Relaxed structures: Pm-3m AuZn(100) on P63mc AlN(10-10)

5 cells of AuZn(100) on 3 of AlN(10-10), with [010] along [1-210]; the film is strained by −1.2% and −5.0% in the plane and +5.9% along its normal. The learned potential PET-MAD placed the film on the substrate, for up to three pairs of terminations. DFT then relaxed up to 6 Å on each side of the interface, with the rest of the substrate held and the rest of the film rigid, and the same atoms of each slab alone.

The interface (42 Al, 20 Au, 42 N and 20 Zn atoms), relaxed in r2SCAN+rVV10:
124
Lattice="3.1016 0 0 0 14.9154 0 0 0 44.8" pbc="T T F"
N 3.1 3.088 7.128
N 3.1 8.06 7.128
N 3.1 13.032 7.128
Al 3.099 4.838 7.325
Al 3.099 9.81 7.325
Al 3.099 14.782 7.325
Al 1.55 2.504 7.895
Al 1.55 7.476 7.895
Al 1.55 12.448 7.895
N 1.548 0.605 7.958
N 1.548 5.576 7.958
N 1.548 10.548 7.958
N 1.55 3.065 9.768
Al 1.55 4.949 9.804
N 1.55 8.037 9.768
Al 1.55 9.921 9.804
N 1.55 13.008 9.768
Al 1.55 14.893 9.804
N 3.1 0.586 10.654
Al 3.1 2.49 10.65
N 3.1 5.558 10.654
Al 3.1 7.461 10.65
N 3.1 10.53 10.654
Al 3.1 12.433 10.65
N 0 3.066 12.449
Al 0 4.963 12.449
N 0 8.038 12.449
Al 0 9.935 12.449
N 0 13.01 12.449
Al 0 14.907 12.449
N 1.551 0.58 13.344
Al 1.551 2.478 13.344
N 1.551 5.552 13.344
Al 1.551 7.449 13.344
N 1.551 10.524 13.344
Al 1.551 12.421 13.344
N 1.551 3.066 15.135
Al 1.551 4.963 15.135
N 1.551 8.038 15.135
Al 1.551 9.935 15.135
N 1.551 13.01 15.135
Al 1.551 14.907 15.135
N 0 0.58 16.03
Al 0 2.478 16.03
N 0 5.552 16.03
Al 0 7.449 16.03
N 0 10.524 16.03
Al 0 12.421 16.03
N 0 3.066 17.821
Al 0 4.963 17.821
N 0 8.038 17.821
Al 0 9.935 17.821
N 0 13.01 17.821
Al 0 14.907 17.821
N 1.551 0.58 18.716
Al 1.551 2.478 18.716
N 1.551 5.552 18.716
Al 1.551 7.449 18.716
N 1.551 10.524 18.716
Al 1.551 12.421 18.716
N 1.551 3.078 20.509
Al 1.551 4.975 20.531
N 1.551 8.025 20.516
Al 1.551 9.924 20.507
N 1.551 13.012 20.5
Al 1.551 14.913 20.497
N 0.001 0.597 21.368
Al 0.001 2.491 21.399
Al 0.001 7.443 21.422
N 0.001 10.513 21.392
Al 0 12.403 21.373
N 0.001 5.547 21.452
Al 0.001 14.912 23.147
N 0.001 3.061 23.214
N 0.001 8.056 23.218
Al 0.001 9.952 23.211
N 0 13.037 23.15
Al 0.001 4.959 23.279
N 1.552 0.547 23.991
N 1.552 10.611 24
Al 1.551 12.459 24.018
Al 1.552 2.419 24.074
N 1.552 5.566 24.148
Al 1.552 7.449 24.111
Zn 1.555 14.857 25.88
Zn 1.555 10.603 25.966
Zn 1.553 5.171 26.114
Zn 1.556 8.178 26.539
Au 0.006 12.774 26.489
Zn 1.556 2.483 26.576
Au 0.005 0.631 27.893
Au 0.005 6.677 27.954
Au 0.005 10.005 27.963
Au 0.006 3.917 28.067
Zn 1.556 2.221 29.474
Zn 1.556 8.351 29.455
Zn 1.556 11.474 29.453
Zn 1.556 14.146 29.47
Zn 1.556 5.359 29.715
Au 0.005 9.839 31.135
Au 0.005 12.787 31.14
Au 0.006 0.825 31.176
Au 0.006 3.782 31.18
Au 0.006 6.885 31.206
Zn 1.557 2.348 32.821
Zn 1.557 5.332 32.821
Zn 1.557 8.315 32.821
Zn 1.557 11.298 32.821
Zn 1.557 14.281 32.821
Au 0.008 0.859 34.47
Au 0.008 3.842 34.47
Au 0.008 6.825 34.47
Au 0.008 9.808 34.47
Au 0.008 12.791 34.47
Zn 1.555 2.347 36.187
Zn 1.555 5.33 36.187
Zn 1.555 8.313 36.187
Zn 1.555 11.296 36.187
Zn 1.555 14.279 36.187
Au 0.002 0.853 37.711
Au 0.002 3.836 37.711
Au 0.002 6.819 37.711
Au 0.002 9.802 37.711
Au 0.002 12.785 37.711

The strained slab of Pm-3m AuZn(100) alone (20 Au and 20 Zn atoms), relaxed in r2SCAN+rVV10:
40
Lattice="3.1016 0 0 0 14.9154 0 0 0 25.6" pbc="T T F"
Zn 1.563 8.611 7.107
Zn 1.563 13.976 7.108
Zn 1.563 2.533 7.185
Zn 1.563 5.137 7.185
Zn 1.563 11.294 7.186
Au 0.013 0.781 8.326
Au 0.013 6.89 8.324
Au 0.013 9.83 8.877
Au 0.013 12.756 8.879
Au 0.013 3.835 8.956
Zn 1.563 2.154 10.291
Zn 1.564 5.517 10.289
Zn 1.563 8.189 10.333
Zn 1.564 14.397 10.334
Zn 1.564 11.292 10.512
Au 0.013 3.834 11.966
Au 0.013 0.881 12.064
Au 0.013 6.787 12.063
Au 0.013 9.756 12.052
Au 0.013 12.827 12.052
Zn 1.564 2.342 13.671
Zn 1.564 5.325 13.671
Zn 1.564 8.308 13.671
Zn 1.564 11.291 13.671
Zn 1.564 14.274 13.671
Au 0.015 0.852 15.32
Au 0.015 3.835 15.32
Au 0.015 6.818 15.32
Au 0.015 9.802 15.32
Au 0.015 12.785 15.32
Zn 1.562 2.341 17.037
Zn 1.562 5.324 17.037
Zn 1.562 8.307 17.037
Zn 1.562 11.29 17.037
Zn 1.562 14.273 17.037
Au 0.01 0.847 18.561
Au 0.01 3.83 18.561
Au 0.01 6.813 18.561
Au 0.01 9.796 18.561
Au 0.01 12.779 18.561

The interface (42 Al, 20 Au, 42 N and 20 Zn atoms), relaxed in r2SCAN+rVV10:
124
Lattice="3.1016 0 0 0 14.9154 0 0 0 44.8" pbc="T T F"
N 3.1 3.088 7.1
N 3.1 8.06 7.1
N 3.1 13.032 7.1
Al 3.099 4.838 7.296
Al 3.099 9.81 7.296
Al 3.099 14.782 7.296
N 1.548 0.605 7.929
Al 1.55 2.504 7.866
N 1.548 5.576 7.929
Al 1.55 7.476 7.866
N 1.548 10.548 7.929
Al 1.55 12.448 7.866
N 1.55 3.065 9.739
N 1.55 8.037 9.739
N 1.55 13.008 9.739
Al 1.55 4.949 9.775
Al 1.55 9.921 9.775
Al 1.55 14.893 9.775
N 3.1 0.586 10.626
Al 3.1 2.49 10.622
N 3.1 5.558 10.626
Al 3.1 7.461 10.622
N 3.1 10.53 10.626
Al 3.1 12.433 10.622
N 0 3.066 12.42
Al 0 4.963 12.42
N 0 8.038 12.42
Al 0 9.935 12.42
N 0 13.01 12.42
Al 0 14.907 12.42
N 1.551 0.58 13.316
Al 1.551 2.478 13.316
N 1.551 5.552 13.316
Al 1.551 7.449 13.316
N 1.551 10.524 13.316
Al 1.551 12.421 13.316
N 1.551 3.066 15.106
Al 1.551 4.963 15.106
N 1.551 8.038 15.106
Al 1.551 9.935 15.106
N 1.551 13.01 15.106
Al 1.551 14.907 15.106
N 0 0.58 16.002
Al 0 2.478 16.002
N 0 5.552 16.002
Al 0 7.449 16.002
N 0 10.524 16.002
Al 0 12.421 16.002
N 0 3.066 17.792
Al 0 4.963 17.792
N 0 8.038 17.792
Al 0 9.935 17.792
N 0 13.01 17.792
Al 0 14.907 17.792
N 1.551 0.58 18.688
Al 1.551 2.478 18.688
N 1.551 5.552 18.688
Al 1.551 7.449 18.688
N 1.551 10.524 18.688
Al 1.551 12.421 18.688
N 1.551 3.073 20.488
Al 1.551 4.972 20.483
N 1.551 8.032 20.492
Al 1.551 9.93 20.488
N 1.551 13.009 20.472
Al 1.551 14.91 20.471
N 0 0.589 21.348
Al 0 12.403 21.342
Al 0 2.477 21.369
N 0 5.55 21.376
Al 0.001 7.446 21.385
N 0 10.515 21.385
Al 0.001 0 23.142
N 0.001 13.04 23.118
N 0.001 3.051 23.198
Al 0.001 4.948 23.182
N 0.001 8.075 23.201
Al 0.001 9.971 23.223
N 1.552 0.555 23.969
Al 1.552 2.403 24.032
N 1.552 5.579 23.957
Al 1.552 7.415 24.021
N 1.552 10.633 23.996
Al 1.552 12.473 23.955
Au 1.553 14.291 25.959
Au 1.553 5.155 26.161
Au 1.553 10.952 26.216
Au 1.553 8.059 26.505
Au 1.553 2.315 26.573
Zn 0.002 12.777 27.474
Zn 0.003 0.59 27.868
Zn 0.003 9.666 27.946
Zn 0.003 3.9 27.957
Zn 0.003 6.547 27.971
Au 1.554 11.329 29.299
Au 1.554 2.184 29.538
Au 1.554 8.226 29.612
Au 1.554 14.149 29.596
Au 1.554 5.204 29.731
Zn 0.003 9.804 31.131
Zn 0.003 0.721 31.223
Zn 0.003 3.645 31.228
Zn 0.003 12.606 31.168
Zn 0.003 6.748 31.255
Au 1.554 2.221 32.846
Au 1.554 5.204 32.846
Au 1.554 8.188 32.846
Au 1.554 11.171 32.846
Au 1.554 14.154 32.846
Zn 0.003 0.732 34.5
Zn 0.003 3.715 34.5
Zn 0.003 6.698 34.5
Zn 0.003 9.681 34.5
Zn 0.003 12.664 34.5
Au 1.552 2.222 36.183
Au 1.552 5.205 36.183
Au 1.552 8.188 36.183
Au 1.552 11.171 36.183
Au 1.552 14.154 36.183
Zn 0 0.731 37.711
Zn 0 3.715 37.711
Zn 0 6.698 37.711
Zn 0 9.681 37.711
Zn 0 12.664 37.711

The strained slab of Pm-3m AuZn(100) alone (20 Au and 20 Zn atoms), relaxed in r2SCAN+rVV10:
40
Lattice="3.1016 0 0 0 14.9154 0 0 0 25.6" pbc="T T F"
Au 1.556 2.214 7.113
Au 1.556 5.197 7.113
Au 1.556 8.18 7.113
Au 1.556 11.163 7.113
Au 1.556 14.146 7.113
Zn 0.005 0.722 8.636
Zn 0.005 3.705 8.636
Zn 0.005 6.688 8.636
Zn 0.005 9.671 8.636
Zn 0.005 12.655 8.636
Au 1.556 2.213 10.371
Au 1.556 5.196 10.371
Au 1.556 8.179 10.371
Au 1.556 11.162 10.371
Au 1.556 14.145 10.371
Zn 0.005 0.721 12.002
Zn 0.005 3.704 12.002
Zn 0.005 6.687 12.002
Zn 0.005 9.67 12.002
Zn 0.005 12.653 12.002
Au 1.556 2.212 13.632
Au 1.556 5.195 13.632
Au 1.556 8.178 13.632
Au 1.556 11.161 13.632
Au 1.556 14.144 13.632
Zn 0.004 0.723 15.287
Zn 0.004 3.706 15.287
Zn 0.004 6.689 15.287
Zn 0.004 9.672 15.287
Zn 0.004 12.655 15.287
Au 1.554 2.213 16.97
Au 1.554 5.196 16.97
Au 1.554 8.179 16.97
Au 1.554 11.162 16.97
Au 1.554 14.145 16.97
Zn 0.002 0.722 18.498
Zn 0.002 3.705 18.498
Zn 0.002 6.688 18.498
Zn 0.002 9.671 18.498
Zn 0.002 12.654 18.498
